Relaxed structures from a DFT study of Sb on As's site at the antiphase boundary on (110) in AlAs (F-43m)

They can include metastable forms and reference structures, such as a clean host or a free molecule. Learned potentials proposed many of the starting structures, and made any amorphous part.

A guest at one site (Al108As107Sb), relaxed in r2SCAN:
216
Lattice="0 11.3577 0 -12.0466 0 0 0 0 36.3408" pbc="T T T"
Al -10.039 3.06 0.872
Al -6.026 3.057 0.894
Al -2.006 3.057 0.894
As -8.031 4.479 0.877
As -4.016 4.47 0.875
As -0.001 4.479 0.876
Al -10.039 8.743 0.894
Al -6.019 8.747 0.889
Al -2.013 8.746 0.889
As -8.031 10.16 0.878
As -4.016 10.167 0.878
As -0.001 10.16 0.878
Al -8.029 0.223 2.878
Al -4.016 0.218 2.886
Al -0.003 0.223 2.878
As -10.039 1.641 2.885
As -6.022 1.638 2.916
As -2.009 1.638 2.916
Al -8.02 5.919 2.863
Al -4.016 5.89 2.87
Al -0.012 5.92 2.863
As -10.039 7.321 2.91
As -6.009 7.32 2.899
As -2.023 7.32 2.899
Al -10.04 3.16 4.823
Al -6.024 3.083 4.917
Al -2.009 3.083 4.917
As -8.011 4.518 4.856
As -4.016 4.487 4.872
As -0.021 4.518 4.856
Al -10.039 8.749 4.925
Al -6.012 8.737 4.916
Al -2.019 8.737 4.916
As -8.017 10.135 4.852
As -0.014 10.135 4.852
As -4.016 10.16 4.881
Sb -10.04 1.527 6.905
As -5.994 1.555 6.887
As -2.039 1.555 6.887
As -10.039 7.221 6.893
As -6.022 7.214 6.897
As -2.009 7.213 6.897
Al -4.017 0.082 6.989
Al -12.044 5.757 6.987
Al -8.034 5.757 6.987
Al -4.015 5.751 6.985
Al -7.901 11.349 6.98
Al -0.133 11.35 6.981
Al -8.026 4.19 8.993
Al -4.016 4.166 8.972
Al -0.005 4.19 8.993
Al -7.999 9.817 8.985
Al -4.016 9.844 8.971
Al -0.034 9.817 8.985
As -6.027 2.71 9.061
As -2.004 2.71 9.061
As -10.04 8.396 9.055
As -6.003 8.36 9.078
As -2.03 8.36 9.078
As -10.039 2.779 9.194
Al -6.024 1.175 11.025
Al -2.007 1.175 11.025
Al -6.008 6.847 11.048
Al -2.024 6.848 11.048
Al -10.04 6.864 11.027
Al -10.039 1.184 11.074
As -4.016 5.429 11.087
As -8.023 5.468 11.093
As -0.009 5.468 11.092
As -12.045 11.129 11.071
As -8.033 11.129 11.071
As -4.016 11.129 11.073
As -6.028 2.614 13.033
As -2.004 2.614 13.033
As -10.039 8.302 13.034
As -6.019 8.304 13.039
As -2.013 8.304 13.039
As -10.039 2.621 13.07
Al -8.031 4.038 13.075
Al -4.016 4.022 13.077
Al -0.001 4.038 13.075
Al -8.031 9.717 13.067
Al -4.016 9.723 13.073
Al -0.001 9.717 13.067
Al -10.039 1.198 15.075
Al -6.027 1.199 15.054
Al -2.005 1.199 15.054
As -8.03 5.463 15.071
As -4.016 5.458 15.067
As -0.002 5.463 15.071
Al -10.039 6.879 15.052
Al -6.022 6.879 15.055
Al -2.01 6.879 15.055
As -8.032 11.137 15.069
As -4.016 11.144 15.07
As 0 11.137 15.069
As -10.039 2.622 17.081
As -6.025 2.621 17.067
As -2.007 2.621 17.067
Al -8.031 4.042 17.07
Al -4.016 4.04 17.067
Al -0.001 4.042 17.07
As -10.039 8.298 17.067
As -6.022 8.299 17.069
As -2.01 8.299 17.069
Al -8.031 9.717 17.068
Al -4.016 9.72 17.067
Al -0.001 9.717 17.068
Al -10.039 1.2 19.089
Al -6.024 1.201 19.081
Al -2.008 1.201 19.081
As -8.031 5.463 19.068
As -4.016 5.461 19.066
As -0.001 5.463 19.068
Al -10.039 6.88 19.081
Al -6.023 6.88 19.082
Al -2.009 6.88 19.082
As -8.031 11.14 19.066
As -4.016 11.142 19.066
As -0.001 11.14 19.066
As -10.039 2.623 21.103
As -6.024 2.622 21.098
As -2.008 2.622 21.098
Al -8.031 4.039 21.064
Al -4.016 4.038 21.063
Al -0.001 4.039 21.064
As -10.039 8.302 21.098
As -6.023 8.302 21.099
As -2.009 8.302 21.099
Al -8.031 9.717 21.063
Al -4.016 9.718 21.062
Al -0.001 9.717 21.063
Al -10.039 1.18 23.104
Al -6.024 1.181 23.102
Al -2.008 1.181 23.102
As -8.031 5.456 23.053
As -4.016 5.455 23.053
As -0.001 5.456 23.053
Al -10.039 6.86 23.102
Al -6.023 6.86 23.102
Al -2.009 6.86 23.102
As -8.032 11.134 23.053
As -4.016 11.135 23.053
As -0.001 11.134 23.053
As -10.039 2.716 25.062
As -6.024 2.716 25.062
As -2.008 2.716 25.062
As -10.039 8.395 25.062
As -6.024 8.395 25.062
As -2.009 8.395 25.062
Al -8.032 4.175 25.154
Al -4.016 4.175 25.154
Al -0.001 4.175 25.154
Al -8.031 9.854 25.154
Al -4.016 9.854 25.154
Al -0.001 9.854 25.154
Al -8.032 0.086 27.133
Al -4.016 0.086 27.133
Al -0.001 0.086 27.133
Al -8.032 5.765 27.133
Al -4.016 5.764 27.133
Al -0.001 5.765 27.133
As -10.039 1.545 27.225
As -6.024 1.545 27.225
As -2.008 1.545 27.225
As -10.039 7.224 27.225
As -6.024 7.224 27.225
As -2.009 7.224 27.225
Al -10.039 3.081 29.183
Al -6.024 3.08 29.185
Al -2.008 3.08 29.185
As -8.032 4.485 29.234
As -4.016 4.484 29.234
As -0.001 4.485 29.234
Al -10.039 8.759 29.185
Al -6.023 8.759 29.185
Al -2.009 8.759 29.185
As -8.031 10.163 29.234
As -4.016 10.164 29.235
As -0.001 10.163 29.234
Al -8.031 0.222 31.224
Al -4.016 0.223 31.225
Al -0.001 0.222 31.224
As -10.039 1.638 31.184
As -6.024 1.639 31.189
As -2.008 1.639 31.189
Al -8.031 5.902 31.223
Al -4.016 5.901 31.224
Al -0.001 5.902 31.223
As -10.039 7.318 31.188
As -6.023 7.318 31.188
As -2.009 7.318 31.188
Al -10.039 3.062 33.197
Al -6.025 3.062 33.206
Al -2.008 3.062 33.206
As -8.032 4.48 33.22
As -4.016 4.478 33.222
As 0 4.48 33.22
Al -10.039 8.738 33.206
Al -6.023 8.739 33.205
Al -2.009 8.739 33.205
As -8.031 10.155 33.22
As -4.016 10.158 33.222
As -0.001 10.155 33.22
Al -8.032 0.22 35.217
Al -4.016 0.225 35.218
Al 0 0.22 35.217
As -10.039 1.639 35.205
As -6.026 1.641 35.219
As -2.006 1.641 35.219
Al -8.031 5.9 35.219
Al -4.016 5.898 35.221
Al -0.001 5.9 35.219
As -10.039 7.32 35.222
As -6.023 7.321 35.22
As -2.009 7.321 35.22

A guest at one site (Al108As107Sb), relaxed in r2SCAN:
216
Lattice="0 11.3577 0 -12.0466 0 0 0 0 36.3408" pbc="T T T"
As 0 4.474 0.843
Al -10.035 3.056 0.896
Al -6.024 3.054 0.9
Al -2.012 3.056 0.896
As -8.03 4.475 0.881
As -4.017 4.475 0.881
Al -6.024 8.721 0.888
Al -10.027 8.753 0.88
Al -2.02 8.753 0.88
As -8.015 10.153 0.863
As -4.032 10.153 0.863
As 0 10.157 0.878
Al 0 5.978 2.772
Al -8.018 0.198 2.869
Al -4.029 0.198 2.869
Al 0 0.213 2.884
As -10.02 1.607 2.898
As -6.023 1.632 2.919
As -2.026 1.607 2.898
Al -8.032 5.896 2.879
Al -4.015 5.896 2.879
As -10.019 7.346 2.898
As -6.024 7.311 2.918
As -2.029 7.346 2.898
Al -9.926 2.986 4.936
Al -2.122 2.986 4.936
Al -6.024 3.078 4.926
As -8.008 4.488 4.881
As -4.04 4.488 4.881
Sb 0 4.486 4.897
Al -6.023 8.746 4.93
Al -10.038 8.757 4.929
Al -2.009 8.757 4.93
As -8.026 10.158 4.879
As -4.021 10.157 4.879
As 0 10.159 4.879
As -10.016 1.497 6.919
As -6.024 1.543 6.893
As -2.031 1.497 6.919
As -6.023 7.215 6.901
As -10.025 7.251 6.923
As -2.021 7.251 6.923
Al -8.006 0.053 7
Al -4.041 0.053 7
Al -0.001 0.068 6.989
Al -8.035 5.759 6.992
Al -4.012 5.759 6.992
Al 0 5.857 7.12
Al -8.032 4.17 8.972
Al -4.015 4.17 8.972
Al 0 4.178 9.007
Al -8.009 9.848 8.993
Al -4.039 9.848 8.993
Al -0.001 9.857 8.984
As -10.038 2.71 9.061
As -6.023 2.712 9.06
As -2.009 2.71 9.061
As -10.026 8.415 9.088
As -6.024 8.367 9.078
As -2.022 8.415 9.088
Al -10.039 1.185 11.031
Al -6.024 1.19 11.034
Al -2.009 1.185 11.031
Al -6.024 6.842 11.037
Al -10.038 6.86 11.035
Al -2.009 6.86 11.035
As -8.036 5.446 11.078
As -4.011 5.446 11.078
As 0 5.454 11.106
As -8.027 11.142 11.084
As -4.02 11.142 11.084
As 0 11.14 11.082
As -10.04 2.622 13.039
As -6.024 2.628 13.038
As -2.008 2.622 13.039
As -10.038 8.304 13.037
As -6.024 8.3 13.031
As -2.009 8.304 13.037
Al -8.034 4.039 13.074
Al -4.013 4.039 13.074
Al -0.001 4.038 13.09
Al -8.03 9.72 13.071
Al -4.017 9.72 13.071
Al 0 9.72 13.071
Al -10.039 1.2 15.055
Al -6.024 1.203 15.053
Al -2.009 1.2 15.055
As -8.032 5.465 15.068
As -4.016 5.465 15.068
As -0.001 5.467 15.08
Al -10.039 6.883 15.056
Al -6.024 6.883 15.052
Al -2.009 6.883 15.056
As -8.03 11.142 15.069
As -4.017 11.142 15.069
As -0.001 11.141 15.069
As -10.039 2.622 17.067
As -6.024 2.624 17.066
As -2.009 2.622 17.067
Al -8.032 4.043 17.066
Al -4.016 4.043 17.066
Al -0.001 4.042 17.073
As -10.039 8.303 17.069
As -6.024 8.301 17.067
As -2.009 8.303 17.069
Al -8.031 9.722 17.068
Al -4.017 9.722 17.068
Al -0.001 9.722 17.068
Al -10.039 1.203 19.081
Al -6.024 1.204 19.08
Al -2.009 1.203 19.081
As -8.032 5.464 19.065
As -4.016 5.464 19.065
As -0.001 5.465 19.069
Al -10.039 6.882 19.081
Al -6.024 6.881 19.08
Al -2.009 6.882 19.081
As -8.031 11.144 19.065
As -4.017 11.144 19.065
As -0.001 11.144 19.065
As -10.04 2.624 21.098
As -6.024 2.625 21.097
As -2.009 2.624 21.098
Al -8.032 4.041 21.061
Al -4.016 4.041 21.061
Al -0.001 4.04 21.063
As -10.039 8.304 21.098
As -6.024 8.303 21.097
As -2.009 8.304 21.098
Al -8.032 9.72 21.061
Al -4.017 9.72 21.061
Al -0.001 9.72 21.061
Al -10.039 1.182 23.1
Al -6.024 1.182 23.1
Al -2.009 1.182 23.1
As -8.032 5.457 23.051
As -4.016 5.457 23.051
As -0.001 5.457 23.051
Al -10.04 6.861 23.1
Al -6.024 6.861 23.1
Al -2.009 6.861 23.1
As -8.032 11.136 23.051
As -4.017 11.136 23.051
As -0.001 11.136 23.051
As -10.04 2.717 25.06
As -6.024 2.717 25.06
As -2.009 2.717 25.06
As -10.039 8.396 25.06
As -6.024 8.395 25.06
As -2.009 8.396 25.06
Al -8.032 4.176 25.152
Al -4.016 4.176 25.152
Al -0.001 4.176 25.151
Al -8.031 9.855 25.152
Al -4.017 9.855 25.152
Al -0.001 9.855 25.152
Al -8.031 0.086 27.131
Al -4.017 0.086 27.131
Al -0.001 0.086 27.132
Al -8.032 5.764 27.131
Al -4.016 5.764 27.131
Al -0.001 5.766 27.127
As -10.039 1.545 27.223
As -6.024 1.546 27.223
As -2.009 1.545 27.223
As -10.04 7.224 27.222
As -6.024 7.223 27.223
As -2.009 7.224 27.222
Al -10.039 3.079 29.183
Al -6.024 3.08 29.184
Al -2.009 3.079 29.183
As -8.032 4.484 29.233
As -4.016 4.484 29.233
As -0.001 4.483 29.226
Al -10.039 8.759 29.182
Al -6.024 8.758 29.184
Al -2.009 8.759 29.182
As -8.031 10.163 29.231
As -4.017 10.163 29.231
As -0.001 10.163 29.232
Al -8.031 0.22 31.221
Al -4.017 0.22 31.221
Al -0.001 0.22 31.223
As -10.039 1.635 31.186
As -6.024 1.638 31.187
As -2.009 1.635 31.186
Al -8.033 5.901 31.223
Al -4.015 5.901 31.223
Al -0.001 5.901 31.212
As -10.04 7.318 31.185
As -6.024 7.316 31.187
As -2.008 7.318 31.185
Al -10.039 3.056 33.202
Al -6.024 3.063 33.202
Al -2.008 3.056 33.202
As -8.034 4.476 33.219
As -4.014 4.476 33.219
As -0.001 4.473 33.202
Al -10.039 8.738 33.203
Al -6.024 8.736 33.205
Al -2.009 8.738 33.203
As -8.03 10.155 33.219
As -4.017 10.155 33.219
As 0 10.155 33.222
Al -8.027 0.224 35.213
Al -4.021 0.224 35.213
Al 0 0.221 35.221
As -10.038 1.64 35.219
As -6.024 1.648 35.217
As -2.009 1.64 35.219
Al -8.034 5.893 35.219
Al -4.013 5.893 35.219
Al 0 5.895 35.193
As -10.039 7.317 35.216
As -6.024 7.307 35.215
As -2.008 7.317 35.216

A guest at one site (Al108As107Sb), relaxed in r2SCAN:
216
Lattice="0 11.3577 0 -12.0466 0 0 0 0 36.3408" pbc="T T T"
Al -10.039 3.135 0.79
Al -6.024 3.052 0.897
Al -2.007 3.052 0.897
As -8.01 4.505 0.866
As -4.016 4.469 0.883
As -0.022 4.505 0.866
Al -10.039 8.726 0.898
Al -6.008 8.712 0.884
Al -2.023 8.712 0.884
As -8.012 10.119 0.862
As -0.019 10.119 0.862
As -4.016 10.15 0.885
Al -7.919 0.125 2.888
Al -0.113 0.125 2.888
Al -4.016 0.214 2.89
Sb -10.039 1.633 2.936
As -6 1.638 2.925
As -2.032 1.638 2.925
Al -8.029 5.902 2.886
Al -4.016 5.887 2.886
Al -0.003 5.902 2.886
As -10.039 7.314 2.923
As -6.017 7.312 2.921
As -2.015 7.312 2.921
Al -6.024 3.075 4.938
Al -2.008 3.075 4.938
As -8.007 4.518 4.904
As -4.016 4.48 4.886
As -0.024 4.518 4.903
Al -10.039 8.746 4.934
Al -6.008 8.728 4.949
Al -2.024 8.728 4.949
As -8.01 10.124 4.91
As -0.022 10.124 4.91
As -4.016 10.154 4.885
Al -10.039 3.17 5.055
As -6.023 1.542 6.9
As -2.009 1.542 6.9
As -10.039 1.561 6.933
As -10.039 7.223 6.907
As -6.01 7.215 6.923
As -2.022 7.215 6.922
Al -8.032 0.088 6.991
Al -4.016 0.079 6.988
Al 0 0.088 6.991
Al -4.016 5.743 7.002
Al -8.022 5.776 7.011
Al -0.01 5.776 7.01
Al -12.044 4.173 8.982
Al -8.035 4.173 8.982
Al -4.016 4.161 8.98
Al -12.045 9.859 8.975
Al -8.033 9.859 8.975
Al -4.016 9.862 8.98
As -10.039 2.713 9.102
As -6.028 2.71 9.067
As -2.004 2.71 9.067
As -10.039 8.398 9.068
As -6.021 8.403 9.074
As -2.011 8.403 9.074
Al -6.026 1.181 11.032
Al -2.006 1.181 11.032
Al -10.039 6.862 11.03
Al -6.022 6.864 11.032
Al -2.01 6.864 11.032
Al -10.039 1.178 11.051
As -8.03 5.459 11.08
As -4.016 5.456 11.075
As -0.002 5.459 11.08
As -8.032 11.132 11.082
As -4.016 11.139 11.082
As 0 11.132 11.082
As -10.039 2.627 13.045
As -6.024 2.626 13.033
As -2.008 2.626 13.033
As -10.039 8.302 13.035
As -6.022 8.303 13.036
As -2.01 8.303 13.036
Al -8.031 4.043 13.071
Al -4.016 4.042 13.067
Al -0.001 4.043 13.071
Al -8.031 9.717 13.072
Al -4.016 9.721 13.071
Al -0.001 9.717 13.072
Al -10.039 1.204 15.057
Al -6.024 1.204 15.051
Al -2.008 1.204 15.05
As -8.031 5.466 15.068
As -4.016 5.464 15.066
As -0.001 5.466 15.068
Al -10.039 6.882 15.052
Al -6.023 6.882 15.053
Al -2.009 6.882 15.053
As -8.031 11.143 15.067
As -4.016 11.145 15.066
As -0.001 11.143 15.067
As -10.039 2.624 17.069
As -6.024 2.623 17.064
As -2.008 2.623 17.064
Al -8.031 4.044 17.066
Al -4.016 4.043 17.064
Al -0.001 4.044 17.066
As -10.039 8.303 17.065
As -6.023 8.303 17.065
As -2.009 8.303 17.065
Al -8.031 9.722 17.065
Al -4.016 9.723 17.065
Al -0.001 9.722 17.065
Al -10.039 1.203 19.08
Al -6.024 1.203 19.078
Al -2.008 1.203 19.078
As -8.031 5.465 19.063
As -4.016 5.464 19.062
As -0.001 5.465 19.063
Al -10.039 6.882 19.078
Al -6.023 6.882 19.078
Al -2.009 6.882 19.078
As -8.031 11.143 19.063
As -4.016 11.144 19.063
As -0.001 11.143 19.063
As -10.039 2.625 21.095
As -6.024 2.625 21.095
As -2.008 2.625 21.095
Al -8.031 4.041 21.059
Al -4.016 4.041 21.059
Al -0.001 4.041 21.059
As -10.039 8.303 21.095
As -6.023 8.303 21.095
As -2.009 8.303 21.095
Al -8.031 9.719 21.059
Al -4.016 9.72 21.059
Al -0.001 9.719 21.059
As -8.031 5.457 23.049
As -4.016 5.456 23.049
As -0.001 5.457 23.049
As -8.031 11.135 23.049
As -4.016 11.136 23.049
As -0.001 11.135 23.049
Al -10.039 1.181 23.096
Al -6.024 1.182 23.098
Al -2.008 1.182 23.098
Al -10.039 6.861 23.098
Al -6.023 6.861 23.097
Al -2.009 6.861 23.097
As -10.039 2.716 25.055
As -6.024 2.716 25.058
As -2.008 2.716 25.058
Al -8.032 4.175 25.149
Al -4.016 4.174 25.15
Al 0 4.175 25.149
As -10.039 8.395 25.058
As -6.023 8.395 25.058
As -2.009 8.395 25.058
Al -8.031 9.854 25.15
Al -4.016 9.854 25.15
Al -0.001 9.854 25.15
Al -8.031 0.084 27.129
Al -4.016 0.085 27.13
Al -0.001 0.084 27.129
Al -8.031 5.764 27.128
Al -4.016 5.763 27.129
Al -0.001 5.764 27.128
As -10.039 1.544 27.216
As -6.024 1.544 27.221
As -2.008 1.544 27.221
As -10.039 7.222 27.221
As -6.023 7.222 27.22
As -2.009 7.222 27.22
Al -10.039 3.08 29.172
Al -6.025 3.079 29.182
Al -2.007 3.079 29.182
As -8.031 4.484 29.229
As -4.016 4.482 29.23
As 0 4.484 29.229
Al -10.039 8.755 29.182
Al -6.023 8.756 29.18
Al -2.009 8.756 29.18
As -8.031 10.159 29.229
As -4.016 10.162 29.231
As -0.001 10.159 29.229
Al -8.032 0.217 31.219
Al -4.016 0.224 31.219
Al 0 0.217 31.219
As -10.039 1.633 31.167
As -6.026 1.635 31.184
As -2.006 1.635 31.184
Al -8.031 5.899 31.221
Al -4.016 5.896 31.222
Al -0.001 5.899 31.221
As -10.039 7.315 31.187
As -6.022 7.315 31.184
As -2.01 7.315 31.184
Al -10.039 3.054 33.179
Al -6.027 3.052 33.203
Al -2.005 3.052 33.203
As -8.032 4.474 33.216
As -4.016 4.463 33.214
As 0 4.474 33.216
Al -10.039 8.738 33.205
Al -6.018 8.741 33.197
Al -2.013 8.741 33.198
As -8.03 10.154 33.219
As -4.016 10.163 33.217
As -0.001 10.154 33.219
Al -8.028 0.215 35.222
Al -4.016 0.214 35.225
Al -0.004 0.215 35.222
As -10.039 1.634 35.185
As -6.023 1.636 35.222
As -2.009 1.636 35.223
Al -8.019 5.911 35.206
Al -4.016 5.878 35.212
Al -0.013 5.911 35.206
As -10.039 7.316 35.217
As -6.007 7.313 35.202
As -2.025 7.313 35.202

A guest at one site (Al108As107Sb), relaxed in r2SCAN:
216
Lattice="0 11.3577 0 -12.0466 0 0 0 0 36.3408" pbc="T T T"
Al -9.929 2.965 0.907
Al -2.117 2.965 0.907
Al -6.023 3.053 0.905
As -8.008 4.477 0.89
As -4.039 4.477 0.89
Sb 0 4.475 0.89
Al -10.038 8.737 0.905
Al -6.023 8.725 0.905
Al -2.009 8.737 0.905
As -8.026 10.149 0.89
As -4.021 10.149 0.89
As 0 10.152 0.89
Al -8.016 0.194 2.908
Al -4.031 0.194 2.907
Al 0 0.21 2.894
As -6.023 1.632 2.928
Al -8.032 5.894 2.896
Al -4.015 5.894 2.896
As -6.023 7.31 2.929
As -10.02 1.601 2.953
As -2.027 1.601 2.953
Al 0 5.982 3.011
As -10.016 7.346 2.95
As -2.03 7.347 2.95
Al -10.035 3.076 4.938
Al -6.023 3.074 4.934
Al -2.011 3.076 4.938
As -8.03 4.481 4.888
As -4.016 4.481 4.888
As 0 4.482 4.931
Al -6.023 8.736 4.948
As -8.013 10.159 4.909
As -4.034 10.159 4.909
As 0 10.162 4.894
Al -10.026 8.774 4.955
Al -2.021 8.774 4.955
As -10.038 1.545 6.903
As -2.009 1.545 6.903
As -6.023 1.552 6.907
As -10.039 7.225 6.907
As -6.023 7.208 6.909
As -2.007 7.225 6.907
Al -8.026 0.091 7.002
Al -4.021 0.091 7.002
Al 0 0.086 6.994
Al -8.036 5.758 6.995
Al -4.01 5.758 6.995
Al 0 5.766 7.025
Al -8.035 4.174 8.977
Al -4.012 4.174 8.977
Al 0 4.175 8.994
Al -8.03 9.855 8.977
Al -4.017 9.855 8.977
Al 0 9.855 8.975
As -10.04 2.714 9.069
As -6.023 2.722 9.07
As -2.007 2.713 9.069
As -10.038 8.397 9.07
As -6.023 8.392 9.066
As -2.009 8.396 9.07
Al -10.039 1.18 11.03
Al -6.023 1.183 11.029
Al -2.008 1.18 11.03
Al -10.039 6.862 11.031
Al -6.023 6.861 11.028
Al -2.008 6.862 11.031
As -8.032 5.457 11.077
As -4.015 5.457 11.077
As 0 5.458 11.09
As -8.03 11.135 11.079
As -4.017 11.135 11.079
As 0 11.134 11.077
As -10.039 2.624 13.032
As -6.023 2.625 13.032
As -2.008 2.624 13.032
As -10.038 8.304 13.034
As -6.023 8.303 13.032
As -2.008 8.304 13.034
Al -8.031 4.041 13.067
Al -4.015 4.041 13.067
Al 0 4.039 13.075
Al -8.03 9.72 13.069
Al -4.016 9.72 13.069
Al 0 9.72 13.068
Al -10.038 1.203 15.049
Al -6.023 1.204 15.049
Al -2.008 1.203 15.049
Al -6.023 6.882 15.049
As -8.031 5.465 15.064
As -4.015 5.465 15.064
As 0 5.465 15.068
Al -10.039 6.882 15.05
Al -2.008 6.882 15.05
As -8.03 11.144 15.065
As -4.016 11.144 15.065
As 0 11.144 15.064
As -10.039 2.623 17.063
As -6.023 2.624 17.062
As -2.008 2.623 17.063
Al -8.031 4.043 17.062
Al -4.015 4.043 17.062
Al 0 4.043 17.064
As -10.039 8.303 17.063
As -6.023 8.302 17.062
As -2.008 8.303 17.063
Al -8.031 9.722 17.063
Al -4.016 9.722 17.063
Al 0 9.722 17.062
Al -10.039 1.203 19.075
Al -6.023 1.204 19.075
Al -2.008 1.203 19.075
As -8.031 5.465 19.06
As -4.015 5.465 19.06
As 0 5.465 19.06
Al -10.039 6.882 19.076
Al -6.023 6.882 19.076
Al -2.008 6.882 19.076
As -8.031 11.143 19.06
As -4.016 11.143 19.06
As 0 11.144 19.06
As -10.039 2.624 21.092
As -6.023 2.625 21.093
As -2.008 2.624 21.092
Al -8.031 4.041 21.056
Al -4.015 4.041 21.056
Al 0 4.04 21.055
As -10.039 8.304 21.092
As -6.023 8.303 21.093
As -2.008 8.304 21.092
Al -8.031 9.719 21.056
Al -4.016 9.719 21.056
Al 0 9.72 21.057
As -8.031 5.456 23.047
As -4.015 5.456 23.047
As 0 5.457 23.043
As -8.031 11.136 23.046
As -4.016 11.136 23.046
As 0 11.136 23.047
Al -10.039 1.182 23.095
Al -6.023 1.183 23.095
Al -2.008 1.182 23.095
Al -10.039 6.861 23.094
Al -6.023 6.86 23.095
Al -2.008 6.861 23.094
As -10.039 2.716 25.056
As -6.023 2.717 25.056
As -2.008 2.716 25.056
Al -8.031 4.175 25.148
Al -4.015 4.175 25.148
Al 0 4.175 25.142
As -10.038 8.396 25.054
As -6.023 8.394 25.056
As -2.008 8.396 25.054
Al -8.03 9.854 25.147
Al -4.017 9.854 25.147
Al 0 9.854 25.147
Al -8.029 0.084 27.126
Al -4.017 0.084 27.126
Al 0 0.083 27.128
Al -8.032 5.765 27.127
Al -4.014 5.765 27.127
Al 0 5.767 27.115
As -10.038 1.541 27.218
As -6.023 1.545 27.219
As -2.008 1.541 27.218
As -10.039 7.225 27.217
As -6.023 7.222 27.219
As -2.008 7.225 27.217
Al -10.039 3.076 29.178
Al -6.023 3.083 29.178
Al -2.008 3.076 29.178
As -8.034 4.482 29.228
As -4.013 4.482 29.228
As 0 4.48 29.208
Al -10.038 8.759 29.179
Al -6.023 8.756 29.181
Al -2.009 8.758 29.179
As -8.029 10.162 29.228
As -4.017 10.163 29.228
As 0 10.162 29.231
Al -8.026 0.226 31.215
Al -4.021 0.226 31.215
Al 0 0.222 31.222
As -10.038 1.637 31.185
As -6.023 1.646 31.183
As -2.009 1.637 31.185
Al -8.034 5.894 31.22
Al -4.013 5.894 31.22
Al 0 5.896 31.192
As -10.039 7.315 31.181
As -6.023 7.304 31.179
As -2.008 7.315 31.181
Al -10.035 3.055 33.207
Al -6.023 3.053 33.211
Al -2.012 3.055 33.207
As -8.03 4.473 33.222
As -4.016 4.473 33.223
As 0 4.472 33.181
Al -6.023 8.718 33.197
Al -10.026 8.752 33.19
Al -2.02 8.752 33.19
As -8.014 10.152 33.203
As -4.033 10.151 33.203
As 0 10.154 33.218
Al 0 5.978 35.108
Al -8.017 0.192 35.212
Al -4.03 0.192 35.212
Al 0 0.207 35.225
As -10.02 1.603 35.204
As -6.023 1.632 35.227
As -2.027 1.603 35.204
Al -8.032 5.892 35.222
Al -4.015 5.892 35.222
As -10.017 7.348 35.205
As -6.023 7.312 35.224
As -2.029 7.347 35.205
